Relaxed point defects in Hf4ZrC5 (I4/m)

Each is one defect in a periodic cell, named by the atoms that it adds and removes. Nearby atoms may have rearranged, and its site needn't be the most stable one. Unless it was free, the lattice is the bulk crystal's, which may come from another functional.

W in place of one Hf atom (C40Hf31WZr8), relaxed in r2SCAN:
80
Lattice="-7.3598 7.3598 0 7.3598 0 9.3088 14.7197 14.7197 18.6176" pbc="T T T"
C -1.449 4.42 2.321
Hf -5.15 8.103 2.324
Hf 1.474 2.943 4.647
C 0.744 5.138 4.649
C -2.218 6.621 4.656
Hf -2.938 8.832 4.655
C 4.429 1.464 6.985
Zr 3.681 3.683 6.981
Hf 0.74 5.151 6.982
C 2.939 5.907 6.985
C 0.007 7.368 6.989
Hf 2.21 8.103 6.987
Hf -0.731 9.573 6.987
C -1.449 11.779 6.99
C 6.695 2.247 9.31
C 3.687 3.686 9.31
Hf 5.895 4.418 9.31
Hf 2.94 5.897 9.31
C 5.142 6.621 9.31
Zr 0.005 7.367 9.31
C 2.199 8.175 9.31
Hf 4.417 8.832 9.31
W 1.474 10.313 9.311
C 3.606 11.017 9.31
C 0.77 12.422 9.31
Zr 0.008 14.712 9.31
C 8.823 2.942 11.559
Hf 8.103 5.149 11.635
Hf 5.154 6.623 11.638
C 7.366 7.356 11.635
C 4.418 8.824 11.63
Hf 6.626 9.569 11.638
Zr 3.678 11.039 11.633
C 5.899 11.78 11.635
C 2.939 13.257 11.631
Hf 2.214 15.461 11.639
Hf 10.306 5.891 13.964
Zr 7.362 7.361 13.965
C 9.584 8.106 13.97
C 6.625 9.582 13.97
Hf 8.834 10.303 13.973
C 3.68 11.042 13.958
C 11.04 11.042 13.97
Hf 5.892 11.78 13.964
C 8.104 12.498 13.971
C 5.142 13.98 13.964
Hf 4.421 16.192 13.965
Hf 12.513 6.623 16.291
C 11.778 8.824 16.299
Zr 11.038 11.039 16.296
Hf 8.103 12.509 16.293
C 10.299 13.257 16.298
C 7.366 14.716 16.294
Hf 9.573 15.461 16.29
Hf 6.626 16.929 16.291
C 5.899 19.14 16.294
C 8.822 10.301 16.368
C 13.979 9.576 18.619
Hf 13.246 11.774 18.619
Hf 10.307 13.249 18.619
C 12.502 13.98 18.619
C 9.589 15.46 18.619
Hf 11.788 16.197 18.619
Hf 8.833 17.663 18.619
C 8.099 19.862 18.619
Hf 15.459 12.511 20.947
Hf 12.514 13.983 20.946
C 14.726 14.728 20.939
C 11.789 16.183 20.944
Hf 13.988 16.933 20.942
Zr 11.041 18.402 20.948
C 10.299 20.627 20.944
C 16.182 10.3 20.952
Hf 17.665 13.251 23.273
Zr 14.722 14.721 23.273
C 16.944 15.466 23.267
C 13.985 16.942 23.267
Hf 13.252 19.139 23.273
Hf 19.874 13.983 25.6
C 16.182 17.66 25.594

W in place of one Zr atom (C40Hf32WZr7), relaxed in r2SCAN:
80
Lattice="-7.3598 7.3598 0 7.3598 0 9.3088 14.7197 14.7197 18.6176" pbc="T T T"
C -1.452 4.417 2.325
Hf -5.153 8.097 2.322
Hf 1.474 2.944 4.655
C 0.745 5.144 4.662
C -2.214 6.62 4.662
Zr 0.003 7.362 4.67
Hf -2.939 8.833 4.656
C 4.431 1.457 6.99
Zr 3.683 3.682 6.983
Hf 0.738 5.158 6.989
C 2.935 5.906 6.99
Hf 2.207 8.097 6.989
Hf -0.732 9.565 6.989
C -1.452 11.777 6.986
C 0.003 7.362 7.076
C 6.651 2.135 9.31
C 3.683 3.682 9.31
Hf 5.899 4.41 9.31
Hf 2.94 5.892 9.31
C 5.139 6.615 9.31
W 0.002 7.362 9.31
C 2.137 8.074 9.31
Hf 4.411 8.826 9.31
Hf 1.473 10.298 9.31
C 0.75 12.497 9.31
C 8.819 2.934 11.63
Hf 8.102 5.154 11.639
Hf 5.155 6.622 11.639
C 7.363 7.362 11.645
C 4.418 8.817 11.634
Hf 6.624 9.569 11.639
Zr 3.683 11.041 11.637
C 5.907 11.789 11.63
C 2.948 13.266 11.634
Hf 2.211 15.461 11.639
Hf 10.305 5.89 13.965
C 9.581 8.103 13.971
C 6.621 9.579 13.971
Hf 8.834 10.304 13.965
C 3.683 11.042 13.964
Hf 5.892 11.779 13.964
C 8.105 12.504 13.958
C 5.145 13.98 13.958
Hf 4.421 16.193 13.964
Hf 12.515 6.622 16.29
C 11.778 8.817 16.294
C 8.819 10.294 16.299
Zr 11.043 11.041 16.291
Hf 8.102 12.514 16.29
C 10.308 13.266 16.294
C 7.363 14.721 16.284
Hf 9.57 15.461 16.29
Hf 6.624 16.929 16.29
C 5.907 19.149 16.299
C 13.976 9.586 18.619
C 11.043 11.042 18.619
Hf 13.253 11.785 18.619
Hf 10.315 13.257 18.619
C 12.589 14.01 18.619
Zr 7.363 14.721 18.619
C 9.587 15.468 18.619
Hf 11.786 16.191 18.619
Hf 8.827 17.673 18.619
C 8.075 19.948 18.619
C 16.178 10.306 20.943
Hf 15.458 12.517 20.94
Hf 12.519 13.986 20.94
C 14.723 14.721 20.853
C 11.791 16.177 20.939
Hf 13.988 16.925 20.94
Zr 11.043 18.401 20.946
C 10.295 20.626 20.939
Hf 17.665 13.25 23.273
Zr 14.723 14.721 23.259
C 16.94 15.463 23.267
C 13.981 16.939 23.267
C 11.043 18.401 23.273
Hf 13.252 19.139 23.274
Hf 19.879 13.986 25.606
C 16.178 17.666 25.603

W in place of one C atom (C39Hf32WZr8), relaxed in r2SCAN:
80
Lattice="-7.3598 7.3598 0 7.3598 0 9.3088 14.7197 14.7197 18.6176" pbc="T T T"
C -1.37 4.464 2.237
Hf -5.128 8.086 2.335
Hf -2.947 8.849 4.641
Hf 1.469 2.942 4.665
C -2.217 6.636 4.658
Zr -0.013 7.443 4.713
C 0.752 5.17 4.769
Zr 3.624 3.662 6.914
Hf 2.249 8.065 6.914
C -1.489 11.789 6.948
C 4.419 1.465 6.978
Hf 0.725 5.158 7.011
C 2.932 5.903 6.967
C -0.005 7.375 6.99
Hf -0.731 9.612 6.99
Hf 5.483 4.443 9.175
Hf 1.757 9.993 9.159
C 6.683 2.344 9.305
Hf 2.88 5.891 9.302
C 5.1 6.638 9.291
Zr 0 7.363 9.306
C 2.266 7.997 9.287
Hf 4.499 8.807 9.297
W 7.768 4.411 9.841
C 8.798 3.038 11.541
Hf 5.169 6.639 11.632
C 4.431 8.827 11.631
Hf 6.621 9.591 11.645
Zr 3.677 11.066 11.616
C 5.908 11.793 11.632
Hf 2.227 15.494 11.646
C 7.368 7.414 11.679
C 2.972 13.3 11.665
Hf 8.174 5.347 12.012
C 3.68 11.049 13.95
Hf 5.891 11.789 13.942
Hf 4.443 16.212 13.949
Hf 10.367 5.923 14.004
C 9.601 8.126 13.964
C 6.624 9.607 13.967
Hf 8.842 10.314 13.951
C 8.109 12.509 13.977
C 5.157 13.997 13.953
C 8.862 10.28 16.241
Hf 8.112 12.509 16.217
Hf 12.526 6.642 16.263
C 11.811 8.818 16.267
Zr 11.079 11.051 16.262
C 10.297 13.26 16.291
C 7.371 14.709 16.293
Hf 9.567 15.443 16.292
Hf 6.631 16.931 16.276
C 5.913 19.146 16.279
Zr 14.719 7.384 18.628
C 13.995 9.552 18.615
C 11.114 11.024 18.591
Hf 13.258 11.787 18.613
Hf 10.365 13.264 18.621
C 12.491 13.99 18.617
C 9.587 15.453 18.619
Hf 11.753 16.19 18.609
Hf 8.798 17.65 18.615
C 10.923 18.366 18.598
C 8.088 19.87 18.627
C 16.19 10.319 20.944
Hf 15.457 12.519 20.945
Hf 12.532 14.005 20.948
C 14.727 14.74 20.94
C 11.796 16.203 20.935
Hf 13.989 16.949 20.936
Zr 11.019 18.405 20.949
C 10.295 20.637 20.944
C 16.944 15.484 23.248
C 11.071 18.423 23.247
Hf 17.686 13.261 23.258
Zr 14.734 14.737 23.257
C 13.994 16.955 23.26
Hf 13.249 19.157 23.296
Hf 19.878 14.013 25.595
C 16.17 17.655 25.584
